Relaxed structures from a DFT study of the reaction AsH3(g) → AsH2* + H* (dissociative adsorption; AsH2 goes to the Ge atom and H to the Sn atom) at neighbouring atoms of two dimers in one row (bare Ge and bare Sn) on clean Ge(001)-2×1

They can include metastable forms and reference structures, such as a clean host or a free molecule. Learned potentials proposed many of the starting structures, and made any amorphous part.

A slab (Ge111H32Sn), relaxed in r2SCAN+rVV10 with the first 64 atoms held:
144
Lattice="16.001 0 0 0 16.001 0 0 0 22.5" pbc="T T F"
H 2 0.829 6
H 6 0.829 6
H 10.001 0.829 6
H 14.001 0.829 6
H 2 3.171 6
H 6 3.171 6
H 10.001 3.171 6
H 14.001 3.171 6
H 2 4.829 6
H 6 4.829 6
H 10.001 4.829 6
H 14.001 4.829 6
H 2 7.171 6
H 6 7.171 6
H 10.001 7.171 6
H 14.001 7.171 6
H 2 8.83 6
H 6 8.83 6
H 10.001 8.83 6
H 14.001 8.83 6
H 2 11.172 6
H 6 11.172 6
H 10.001 11.172 6
H 14.001 11.172 6
H 2 12.83 6
H 6 12.83 6
H 10.001 12.83 6
H 14.001 12.83 6
H 2 15.172 6
H 6 15.172 6
H 10.001 15.172 6
H 14.001 15.172 6
Ge 2 2 7
Ge 6 2 7
Ge 10.001 2 7
Ge 14.001 2 7
Ge 2 6 7
Ge 6 6 7
Ge 10.001 6 7
Ge 14.001 6 7
Ge 2 10.001 7
Ge 6 10.001 7
Ge 10.001 10.001 7
Ge 14.001 10.001 7
Ge 2 14.001 7
Ge 6 14.001 7
Ge 10.001 14.001 7
Ge 14.001 14.001 7
Ge 0 2 8.414
Ge 4 2 8.414
Ge 8.001 2 8.414
Ge 12.001 2 8.414
Ge 0 6 8.414
Ge 4 6 8.414
Ge 8.001 6 8.414
Ge 12.001 6 8.414
Ge 0 10.001 8.414
Ge 4 10.001 8.414
Ge 8.001 10.001 8.414
Ge 12.001 10.001 8.414
Ge 0 14.001 8.414
Ge 4 14.001 8.414
Ge 8.001 14.001 8.414
Ge 12.001 14.001 8.414
Ge 4.063 0.002 9.819
Ge 7.992 -0.001 9.829
Ge 12.06 -0.001 9.827
Ge 15.99 0.002 9.822
Ge 4.01 4 9.823
Ge 7.931 4 9.822
Ge 12.011 4 9.825
Ge 15.934 4 9.823
Ge 4.063 7.998 9.819
Ge 7.992 8.002 9.829
Ge 12.06 8.001 9.827
Ge 15.99 8 9.822
Ge 4.018 12 9.826
Ge 7.937 12.001 9.825
Ge 12.015 12 9.824
Ge 15.939 12.001 9.821
Ge 2.034 0.002 11.142
Ge 1.964 4 11.143
Ge 9.962 4 11.14
Ge 2.034 8 11.142
Ge 1.969 12 11.141
Ge 9.971 12 11.143
Ge 10.034 8.015 11.163
Ge 10.034 15.987 11.163
Ge 6.027 0.005 11.32
Ge 14.033 0.004 11.323
Ge 5.964 4.001 11.327
Ge 13.968 4 11.329
Ge 6.027 7.995 11.32
Ge 14.033 7.996 11.323
Ge 5.973 12.001 11.335
Ge 13.973 12.001 11.325
Ge 1.998 2 12.534
Ge 9.997 2.001 12.538
Ge 1.998 6 12.531
Ge 9.997 5.999 12.535
Ge 1.999 10 12.531
Ge 2 14.001 12.529
Ge 9.998 10.024 12.558
Ge 9.999 13.977 12.556
Ge 5.997 2.002 12.786
Ge 14.001 2.001 12.788
Ge 5.997 5.998 12.788
Ge 14.001 6 12.79
Ge 5.997 9.987 12.78
Ge 14.009 9.996 12.777
Ge 5.997 14.015 12.782
Ge 14.01 14.006 12.778
Ge 3.913 1.872 14.127
Ge 11.915 1.878 14.128
Ge 0.085 2.129 14.128
Ge 8.076 2.154 14.131
Ge 8.078 5.845 14.13
Ge 0.086 5.869 14.127
Ge 3.911 6.13 14.126
Ge 11.914 6.127 14.127
Ge 3.915 9.868 14.121
Ge 11.936 9.876 14.126
Ge 0.087 10.129 14.124
Ge 8.066 10.082 14.132
Ge 0.089 13.871 14.123
Ge 8.068 13.917 14.13
Ge 3.914 14.135 14.121
Ge 11.935 14.129 14.125
Ge 0.986 -0.001 14.912
Ge 8.989 0.035 14.883
Ge 3.012 4.001 14.913
Ge 11.013 4.002 14.923
Ge 0.985 7.999 14.912
Ge 8.988 7.964 14.885
Ge 3.017 12.002 14.899
Ge 11.116 12.003 14.977
Ge 3.376 0 15.739
Ge 11.371 0.002 15.73
Ge 0.622 4 15.742
Ge 3.376 8.002 15.739
Ge 11.371 8.001 15.73
Ge 0.628 12 15.736
Ge 8.619 4 15.753
Sn 8.566 12.001 15.999

A slab (Ge111H32Sn), relaxed in r2SCAN+rVV10 with the first 64 atoms held:
144
Lattice="16.001 0 0 0 16.001 0 0 0 22.5" pbc="T T F"
H 2 0.829 6
H 6 0.829 6
H 10.001 0.829 6
H 14.001 0.829 6
H 2 3.171 6
H 6 3.171 6
H 10.001 3.171 6
H 14.001 3.171 6
H 2 4.829 6
H 6 4.829 6
H 10.001 4.829 6
H 14.001 4.829 6
H 2 7.171 6
H 6 7.171 6
H 10.001 7.171 6
H 14.001 7.171 6
H 2 8.83 6
H 6 8.83 6
H 10.001 8.83 6
H 14.001 8.83 6
H 2 11.172 6
H 6 11.172 6
H 10.001 11.172 6
H 14.001 11.172 6
H 2 12.83 6
H 6 12.83 6
H 10.001 12.83 6
H 14.001 12.83 6
H 2 15.172 6
H 6 15.172 6
H 10.001 15.172 6
H 14.001 15.172 6
Ge 2 2 7
Ge 6 2 7
Ge 10.001 2 7
Ge 14.001 2 7
Ge 2 6 7
Ge 6 6 7
Ge 10.001 6 7
Ge 14.001 6 7
Ge 2 10.001 7
Ge 6 10.001 7
Ge 10.001 10.001 7
Ge 14.001 10.001 7
Ge 2 14.001 7
Ge 6 14.001 7
Ge 10.001 14.001 7
Ge 14.001 14.001 7
Ge 0 2 8.414
Ge 4 2 8.414
Ge 8.001 2 8.414
Ge 12.001 2 8.414
Ge 0 6 8.414
Ge 4 6 8.414
Ge 8.001 6 8.414
Ge 12.001 6 8.414
Ge 0 10.001 8.414
Ge 4 10.001 8.414
Ge 8.001 10.001 8.414
Ge 12.001 10.001 8.414
Ge 0 14.001 8.414
Ge 4 14.001 8.414
Ge 8.001 14.001 8.414
Ge 12.001 14.001 8.414
Ge 4.012 0.001 9.822
Ge 7.941 -0.002 9.827
Ge 12.016 0 9.823
Ge 15.94 0.001 9.821
Ge 4.062 4 9.821
Ge 7.987 4.001 9.823
Ge 12.066 4 9.821
Ge 15.989 4.001 9.824
Ge 4.011 7.999 9.822
Ge 7.941 8.002 9.827
Ge 12.016 8 9.823
Ge 15.94 8 9.821
Ge 4.066 12.001 9.828
Ge 7.987 12.001 9.827
Ge 12.055 12.001 9.831
Ge 15.985 12.001 9.825
Ge 1.968 0.001 11.144
Ge 2.033 4.002 11.144
Ge 10.036 4 11.138
Ge 1.968 8.001 11.143
Ge 9.976 8.004 11.149
Ge 2.031 12.003 11.143
Ge 9.976 15.996 11.149
Ge 10.023 12.002 11.162
Ge 5.967 0.004 11.324
Ge 13.974 0.003 11.323
Ge 6.028 4 11.325
Ge 14.032 4 11.328
Ge 5.967 7.997 11.324
Ge 13.974 7.998 11.323
Ge 6.035 12 11.338
Ge 14.027 12.001 11.331
Ge 1.998 2.002 12.531
Ge 10.005 2.002 12.527
Ge 1.998 6.001 12.534
Ge 10.005 5.997 12.53
Ge 1.996 10.002 12.53
Ge 1.995 14.002 12.534
Ge 9.988 9.997 12.553
Ge 9.988 14.005 12.556
Ge 5.998 2.003 12.787
Ge 14.001 2 12.788
Ge 5.997 5.997 12.785
Ge 14.001 6 12.786
Ge 5.99 9.989 12.791
Ge 13.997 9.993 12.784
Ge 5.991 14.012 12.789
Ge 13.996 14.008 12.783
Ge 0.086 1.869 14.126
Ge 8.089 1.891 14.114
Ge 3.911 2.129 14.126
Ge 11.914 2.128 14.124
Ge 3.913 5.869 14.128
Ge 11.916 5.875 14.126
Ge 0.085 6.126 14.128
Ge 8.087 6.107 14.116
Ge 8.068 9.781 14.123
Ge 0.082 9.868 14.124
Ge 3.904 10.127 14.126
Ge 11.923 10.132 14.142
Ge 3.907 13.872 14.128
Ge 11.925 13.872 14.143
Ge 0.08 14.129 14.126
Ge 8.066 14.219 14.125
Ge 3.008 0.001 14.914
Ge 11.005 0.004 14.914
Ge 0.988 3.998 14.912
Ge 8.996 4 14.899
Ge 3.007 7.996 14.913
Ge 11.004 7.999 14.914
Ge 0.978 11.999 14.911
Sn 9.03 12 15.126
Ge 0.618 -0.001 15.739
Ge 8.618 0.056 15.741
Ge 3.377 3.998 15.741
Ge 11.382 4.001 15.738
Ge 8.617 7.944 15.741
Ge 0.619 7.998 15.739
Ge 3.37 11.999 15.739
Ge 11.659 12.001 15.827

A slab (Ge111H32Sn), relaxed in r2SCAN+rVV10 with the first 64 atoms held:
144
Lattice="16.001 0 0 0 16.001 0 0 0 25" pbc="T T F"
H 2 0.829 6
H 6 0.829 6
H 10.001 0.829 6
H 14.001 0.829 6
H 2 3.171 6
H 6 3.171 6
H 10.001 3.171 6
H 14.001 3.171 6
H 2 4.829 6
H 6 4.829 6
H 10.001 4.829 6
H 14.001 4.829 6
H 2 7.171 6
H 6 7.171 6
H 10.001 7.171 6
H 14.001 7.171 6
H 2 8.83 6
H 6 8.83 6
H 10.001 8.83 6
H 14.001 8.83 6
H 2 11.172 6
H 6 11.172 6
H 10.001 11.172 6
H 14.001 11.172 6
H 2 12.83 6
H 6 12.83 6
H 10.001 12.83 6
H 14.001 12.83 6
H 2 15.172 6
H 6 15.172 6
H 10.001 15.172 6
H 14.001 15.172 6
Ge 2 2 7
Ge 6 2 7
Ge 10.001 2 7
Ge 14.001 2 7
Ge 2 6 7
Ge 6 6 7
Ge 10.001 6 7
Ge 14.001 6 7
Ge 2 10.001 7
Ge 6 10.001 7
Ge 10.001 10.001 7
Ge 14.001 10.001 7
Ge 2 14.001 7
Ge 6 14.001 7
Ge 10.001 14.001 7
Ge 14.001 14.001 7
Ge 0 2 8.414
Ge 4 2 8.414
Ge 8.001 2 8.414
Ge 12.001 2 8.414
Ge 0 6 8.414
Ge 4 6 8.414
Ge 8.001 6 8.414
Ge 12.001 6 8.414
Ge 0 10.001 8.414
Ge 4 10.001 8.414
Ge 8.001 10.001 8.414
Ge 12.001 10.001 8.414
Ge 0 14.001 8.414
Ge 4 14.001 8.414
Ge 8.001 14.001 8.414
Ge 12.001 14.001 8.414
Ge 4.06 0.002 9.82
Ge 12.061 0 9.827
Ge 15.989 0.001 9.823
Ge 4.009 4.001 9.822
Ge 7.931 4 9.823
Ge 12.011 4.001 9.825
Ge 15.935 4 9.822
Ge 4.061 7.999 9.82
Ge 7.993 8.002 9.829
Ge 12.061 8.001 9.828
Ge 15.99 8.001 9.824
Ge 4.019 12 9.825
Ge 7.938 12 9.825
Ge 12.017 12.001 9.823
Ge 15.939 12.001 9.822
Ge 7.993 15.999 9.83
Ge 2.032 0.002 11.145
Ge 1.965 4.002 11.143
Ge 9.963 3.997 11.141
Ge 2.034 8.002 11.141
Ge 1.969 12.002 11.14
Ge 9.973 11.994 11.141
Ge 10.035 8.013 11.163
Ge 10.035 15.983 11.165
Ge 6.026 0.007 11.32
Ge 14.033 0.004 11.324
Ge 5.963 4.001 11.326
Ge 13.969 4 11.33
Ge 6.028 7.995 11.32
Ge 14.034 7.998 11.325
Ge 5.973 12.002 11.333
Ge 13.973 12.002 11.327
Ge 1.998 2.003 12.531
Ge 9.995 1.999 12.539
Ge 1.999 6.002 12.531
Ge 9.996 5.998 12.536
Ge 2.001 10.003 12.53
Ge 2.002 14.001 12.531
Ge 9.996 10.02 12.558
Ge 9.996 13.969 12.552
Ge 5.994 2.004 12.787
Ge 14 2.001 12.788
Ge 5.996 5.998 12.787
Ge 14.001 5.999 12.789
Ge 5.997 9.988 12.777
Ge 14.008 9.997 12.778
Ge 5.997 14.015 12.779
Ge 14.009 14.007 12.78
Ge 3.909 1.871 14.127
Ge 11.914 1.88 14.127
Ge 0.085 2.129 14.125
Ge 8.073 2.159 14.136
Ge 8.077 5.847 14.129
Ge 0.087 5.87 14.124
Ge 3.91 6.129 14.127
Ge 11.915 6.131 14.124
Ge 3.917 9.869 14.119
Ge 11.932 9.875 14.126
Ge 0.087 10.129 14.121
Ge 8.065 10.081 14.131
Ge 0.089 13.869 14.125
Ge 8.069 13.922 14.123
Ge 3.917 14.135 14.122
Ge 11.933 14.128 14.122
Ge 8.986 0.041 14.881
Ge 3.01 4.001 14.915
Ge 11.012 4.005 14.919
Ge 0.99 8 14.908
Ge 8.987 7.965 14.888
Ge 3.028 12.001 14.909
Ge 0.986 15.999 14.913
Ge 11.107 12.003 14.973
Ge 3.376 -0.001 15.741
Ge 11.366 0.003 15.724
Ge 0.619 4 15.738
Ge 3.377 8.002 15.735
Ge 11.371 8 15.733
Ge 0.632 11.997 15.737
Ge 8.621 4.005 15.755
Sn 8.553 12.005 15.994

A slab (AsGe111H35Sn), relaxed in r2SCAN+rVV10 with the first 64 atoms held:
148
Lattice="16.001 0 0 0 16.001 0 0 0 25" pbc="T T F"
H 2 0.829 6
H 6 0.829 6
H 10.001 0.829 6
H 14.001 0.829 6
H 2 3.171 6
H 6 3.171 6
H 10.001 3.171 6
H 14.001 3.171 6
H 2 4.829 6
H 6 4.829 6
H 10.001 4.829 6
H 14.001 4.829 6
H 2 7.171 6
H 6 7.171 6
H 10.001 7.171 6
H 14.001 7.171 6
H 2 8.83 6
H 6 8.83 6
H 10.001 8.83 6
H 14.001 8.83 6
H 2 11.172 6
H 6 11.172 6
H 10.001 11.172 6
H 14.001 11.172 6
H 2 12.83 6
H 6 12.83 6
H 10.001 12.83 6
H 14.001 12.83 6
H 2 15.172 6
H 6 15.172 6
H 10.001 15.172 6
H 14.001 15.172 6
Ge 2 2 7
Ge 6 2 7
Ge 10.001 2 7
Ge 14.001 2 7
Ge 2 6 7
Ge 6 6 7
Ge 10.001 6 7
Ge 14.001 6 7
Ge 2 10.001 7
Ge 6 10.001 7
Ge 10.001 10.001 7
Ge 14.001 10.001 7
Ge 2 14.001 7
Ge 6 14.001 7
Ge 10.001 14.001 7
Ge 14.001 14.001 7
Ge 0 2 8.414
Ge 4 2 8.414
Ge 8.001 2 8.414
Ge 12.001 2 8.414
Ge 0 6 8.414
Ge 4 6 8.414
Ge 8.001 6 8.414
Ge 12.001 6 8.414
Ge 0 10.001 8.414
Ge 4 10.001 8.414
Ge 8.001 10.001 8.414
Ge 12.001 10.001 8.414
Ge 0 14.001 8.414
Ge 4 14.001 8.414
Ge 8.001 14.001 8.414
Ge 12.001 14.001 8.414
Ge 4.062 0.001 9.823
Ge 7.988 0.003 9.823
Ge 12.052 -0.001 9.828
Ge 15.988 0.001 9.823
Ge 4.013 4 9.824
Ge 7.936 4 9.823
Ge 12.01 4 9.824
Ge 15.936 4 9.824
Ge 4.062 7.999 9.823
Ge 7.987 7.998 9.823
Ge 12.052 8.001 9.828
Ge 15.988 8 9.823
Ge 4.023 12 9.827
Ge 7.944 12.001 9.824
Ge 12.014 12 9.822
Ge 15.941 12.001 9.821
Ge 2.032 0.001 11.145
Ge 1.967 4 11.144
Ge 9.966 3.998 11.147
Ge 2.032 8 11.144
Ge 1.973 12 11.139
Ge 9.975 11.999 11.145
Ge 10.02 8.01 11.158
Ge 10.02 15.991 11.159
Ge 6.031 0.004 11.324
Ge 14.03 0.004 11.322
Ge 5.969 4.001 11.33
Ge 13.968 4 11.329
Ge 6.03 7.997 11.324
Ge 14.03 7.996 11.322
Ge 5.982 12.001 11.335
Ge 13.975 12.001 11.322
Ge 2.001 2.001 12.535
Ge 10 1.999 12.541
Ge 2.001 6 12.534
Ge 10.001 5.999 12.537
Ge 2.006 10.003 12.532
Ge 10.008 10.009 12.539
Ge 2.007 13.997 12.53
Ge 10.009 13.99 12.536
Ge 6.005 2.002 12.79
Ge 14 2 12.788
Ge 6.006 5.999 12.792
Ge 14 6 12.789
Ge 6.019 9.991 12.786
Ge 14.003 9.995 12.775
Ge 6.02 14.011 12.787
Ge 14.003 14.006 12.777
Ge 3.917 1.875 14.127
Ge 11.918 1.876 14.134
Ge 0.085 2.129 14.128
Ge 8.085 2.155 14.142
Ge 8.089 5.849 14.138
Ge 0.086 5.868 14.127
Ge 3.916 6.129 14.127
Ge 11.916 6.128 14.131
Ge 3.926 9.866 14.12
Ge 11.905 9.876 14.081
Ge 0.085 10.122 14.116
Ge 8.098 10.095 14.136
Ge 0.087 13.879 14.115
Ge 8.101 13.911 14.134
Ge 3.926 14.14 14.12
Ge 11.905 14.128 14.08
Ge 0.989 0.002 14.913
Ge 9.006 0.037 14.883
Ge 3.016 4.002 14.917
Ge 11.013 4.002 14.929
Ge 0.988 7.996 14.911
Ge 9.006 7.969 14.883
Ge 3.046 12.004 14.91
Ge 11.233 12.003 15.142
Ge 3.379 0.003 15.738
Ge 0.624 3.999 15.741
Ge 3.378 8.002 15.737
Ge 11.385 8.017 15.712
Ge 0.648 12.001 15.705
Ge 11.386 15.987 15.713
Ge 8.623 4.003 15.758
Sn 8.592 12.003 16.028
H 14.254 12.003 16.834
As 12.763 11.983 17.132
H 12.695 10.804 18.059
H 12.676 13.101 18.131

A slab (AsGe111H35Sn), relaxed in r2SCAN+rVV10 with the first 64 atoms held:
148
Lattice="16.001 0 0 0 16.001 0 0 0 25" pbc="T T F"
H 2 0.829 6
H 6 0.829 6
H 10.001 0.829 6
H 14.001 0.829 6
H 2 3.171 6
H 6 3.171 6
H 10.001 3.171 6
H 14.001 3.171 6
H 2 4.829 6
H 6 4.829 6
H 10.001 4.829 6
H 14.001 4.829 6
H 2 7.171 6
H 6 7.171 6
H 10.001 7.171 6
H 14.001 7.171 6
H 2 8.83 6
H 6 8.83 6
H 10.001 8.83 6
H 14.001 8.83 6
H 2 11.172 6
H 6 11.172 6
H 10.001 11.172 6
H 14.001 11.172 6
H 2 12.83 6
H 6 12.83 6
H 10.001 12.83 6
H 14.001 12.83 6
H 2 15.172 6
H 6 15.172 6
H 10.001 15.172 6
H 14.001 15.172 6
Ge 2 2 7
Ge 6 2 7
Ge 10.001 2 7
Ge 14.001 2 7
Ge 2 6 7
Ge 6 6 7
Ge 10.001 6 7
Ge 14.001 6 7
Ge 2 10.001 7
Ge 6 10.001 7
Ge 10.001 10.001 7
Ge 14.001 10.001 7
Ge 2 14.001 7
Ge 6 14.001 7
Ge 10.001 14.001 7
Ge 14.001 14.001 7
Ge 0 2 8.414
Ge 4 2 8.414
Ge 8.001 2 8.414
Ge 12.001 2 8.414
Ge 0 6 8.414
Ge 4 6 8.414
Ge 8.001 6 8.414
Ge 12.001 6 8.414
Ge 0 10.001 8.414
Ge 4 10.001 8.414
Ge 8.001 10.001 8.414
Ge 12.001 10.001 8.414
Ge 0 14.001 8.414
Ge 4 14.001 8.414
Ge 8.001 14.001 8.414
Ge 12.001 14.001 8.414
Ge 4.064 0.002 9.822
Ge 7.988 0.003 9.823
Ge 12.054 -0.001 9.828
Ge 15.988 0.001 9.823
Ge 4.013 4 9.825
Ge 7.936 4 9.823
Ge 12.01 4 9.825
Ge 15.935 4 9.823
Ge 4.063 7.999 9.822
Ge 7.987 7.998 9.822
Ge 12.053 8.001 9.828
Ge 15.988 8 9.823
Ge 4.023 12 9.827
Ge 7.945 12.001 9.824
Ge 12.014 12.001 9.822
Ge 15.94 12.001 9.821
Ge 2.033 0 11.143
Ge 1.966 3.999 11.143
Ge 9.965 3.999 11.147
Ge 2.033 8.001 11.143
Ge 1.973 11.999 11.139
Ge 9.975 12.001 11.146
Ge 10.021 8.01 11.156
Ge 10.022 15.989 11.158
Ge 6.031 0.004 11.323
Ge 14.03 0.004 11.322
Ge 5.969 4.001 11.33
Ge 13.968 4 11.329
Ge 6.03 7.997 11.323
Ge 14.03 7.997 11.322
Ge 5.981 12.001 11.334
Ge 13.974 12.001 11.323
Ge 2.001 1.999 12.535
Ge 10 1.999 12.54
Ge 2.002 6 12.531
Ge 10 6 12.537
Ge 2.005 10.002 12.533
Ge 10.008 10.009 12.538
Ge 2.008 13.997 12.528
Ge 10.013 13.991 12.54
Ge 6.006 2.002 12.789
Ge 14 2 12.788
Ge 6.006 5.999 12.791
Ge 14.001 6 12.789
Ge 6.018 9.991 12.785
Ge 14.004 9.996 12.776
Ge 6.02 14.012 12.786
Ge 14.004 14.007 12.777
Ge 3.918 1.875 14.126
Ge 11.918 1.874 14.133
Ge 0.085 2.13 14.127
Ge 8.086 2.154 14.14
Ge 8.089 5.85 14.139
Ge 0.087 5.87 14.125
Ge 3.917 6.13 14.125
Ge 11.917 6.126 14.13
Ge 3.926 9.865 14.12
Ge 11.906 9.877 14.08
Ge 0.085 10.123 14.12
Ge 8.097 10.092 14.133
Ge 0.09 13.879 14.114
Ge 8.099 13.909 14.133
Ge 3.926 14.14 14.119
Ge 11.909 14.132 14.087
Ge 0.99 0.004 14.912
Ge 9.005 0.034 14.883
Ge 3.015 4.002 14.914
Ge 11.014 4 14.929
Ge 0.989 7.997 14.912
Ge 9.005 7.97 14.885
Ge 3.045 12.003 14.909
Ge 11.228 12.003 15.138
Ge 3.379 0.002 15.736
Ge 0.623 4.001 15.739
Ge 3.379 8.001 15.737
Ge 11.386 8.017 15.711
Ge 0.65 12.002 15.708
Ge 11.384 15.99 15.717
Ge 8.623 4.001 15.757
Sn 8.591 12.001 16.022
H 14.191 11.927 16.938
As 12.695 11.952 17.176
H 12.56 10.795 18.123
H 12.604 13.094 18.146

A slab (AsGe111H35Sn), relaxed in r2SCAN+rVV10 with the first 64 atoms held:
148
Lattice="16.001 0 0 0 16.001 0 0 0 25" pbc="T T F"
H 2 0.829 6
H 6 0.829 6
H 10.001 0.829 6
H 14.001 0.829 6
H 2 3.171 6
H 6 3.171 6
H 10.001 3.171 6
H 14.001 3.171 6
H 2 4.829 6
H 6 4.829 6
H 10.001 4.829 6
H 14.001 4.829 6
H 2 7.171 6
H 6 7.171 6
H 10.001 7.171 6
H 14.001 7.171 6
H 2 8.83 6
H 6 8.83 6
H 10.001 8.83 6
H 14.001 8.83 6
H 2 11.172 6
H 6 11.172 6
H 10.001 11.172 6
H 14.001 11.172 6
H 2 12.83 6
H 6 12.83 6
H 10.001 12.83 6
H 14.001 12.83 6
H 2 15.172 6
H 6 15.172 6
H 10.001 15.172 6
H 14.001 15.172 6
Ge 2 2 7
Ge 6 2 7
Ge 10.001 2 7
Ge 14.001 2 7
Ge 2 6 7
Ge 6 6 7
Ge 10.001 6 7
Ge 14.001 6 7
Ge 2 10.001 7
Ge 6 10.001 7
Ge 10.001 10.001 7
Ge 14.001 10.001 7
Ge 2 14.001 7
Ge 6 14.001 7
Ge 10.001 14.001 7
Ge 14.001 14.001 7
Ge 0 2 8.414
Ge 4 2 8.414
Ge 8.001 2 8.414
Ge 12.001 2 8.414
Ge 0 6 8.414
Ge 4 6 8.414
Ge 8.001 6 8.414
Ge 12.001 6 8.414
Ge 0 10.001 8.414
Ge 4 10.001 8.414
Ge 8.001 10.001 8.414
Ge 12.001 10.001 8.414
Ge 0 14.001 8.414
Ge 4 14.001 8.414
Ge 8.001 14.001 8.414
Ge 12.001 14.001 8.414
Ge 4.06 0.003 9.82
Ge 7.993 -0.001 9.828
Ge 12.057 -0.001 9.828
Ge 15.987 0.002 9.823
Ge 4.011 4 9.823
Ge 7.941 4 9.824
Ge 12.018 3.995 9.819
Ge 15.936 4.001 9.825
Ge 4.058 7.999 9.819
Ge 7.992 8.002 9.826
Ge 12.054 8.002 9.827
Ge 15.984 8 9.823
Ge 4.018 12.001 9.826
Ge 7.946 12.001 9.827
Ge 12.019 12.002 9.821
Ge 15.938 12 9.824
Ge 2.031 0.002 11.143
Ge 1.966 4.001 11.145
Ge 9.979 3.991 11.138
Ge 2.029 8.001 11.141
Ge 1.97 12.002 11.143
Ge 9.984 11.994 11.146
Ge 10.029 8.01 11.164
Ge 10.032 15.983 11.167
Ge 6.027 0.008 11.319
Ge 14.029 0.004 11.326
Ge 5.968 4.002 11.323
Ge 13.967 4.003 11.333
Ge 6.024 7.998 11.315
Ge 14.026 7.998 11.325
Ge 5.976 12.004 11.331
Ge 13.971 11.999 11.331
Ge 1.996 2 12.535
Ge 9.997 1.995 12.542
Ge 1.995 6.003 12.533
Ge 9.996 5.984 12.514
Ge 1.995 9.999 12.532
Ge 1.999 14.002 12.532
Ge 9.987 10.023 12.551
Ge 9.998 13.972 12.555
Ge 5.996 2.006 12.785
Ge 13.994 2.002 12.791
Ge 6.001 6.001 12.78
Ge 13.98 6.005 12.795
Ge 5.998 9.991 12.774
Ge 13.987 9.992 12.787
Ge 5.996 14.018 12.779
Ge 14.002 14.006 12.783
Ge 3.912 1.874 14.126
Ge 11.909 1.881 14.138
Ge 0.081 2.127 14.128
Ge 8.072 2.167 14.136
Ge 0.078 5.868 14.125
Ge 8.11 5.863 14.069
Ge 3.915 6.127 14.121
Ge 11.887 6.145 14.134
Ge 3.916 9.877 14.116
Ge 11.906 9.862 14.139
Ge 0.079 10.131 14.122
Ge 8.081 10.099 14.097
Ge 0.085 13.872 14.124
Ge 8.068 13.937 14.126
Ge 3.915 14.138 14.123
Ge 11.927 14.128 14.133
Ge 0.984 0 14.915
Ge 8.989 0.052 14.893
Ge 3.011 4.002 14.913
Ge 10.997 4.01 14.909
Ge 0.971 8 14.917
Ge 3.019 12.007 14.906
Ge 11.096 12 14.967
Ge 8.88 7.981 15.063
Ge 3.376 0.003 15.739
Ge 11.371 0.004 15.736
Ge 0.621 4 15.738
Ge 8.61 4.034 15.721
Ge 3.369 8.005 15.719
Ge 0.629 12 15.733
Ge 11.366 8 15.787
Sn 8.552 12.008 15.97
H 6 7.973 16.917
As 7.488 7.908 17.176
H 7.547 6.668 18.02
H 7.611 8.955 18.247
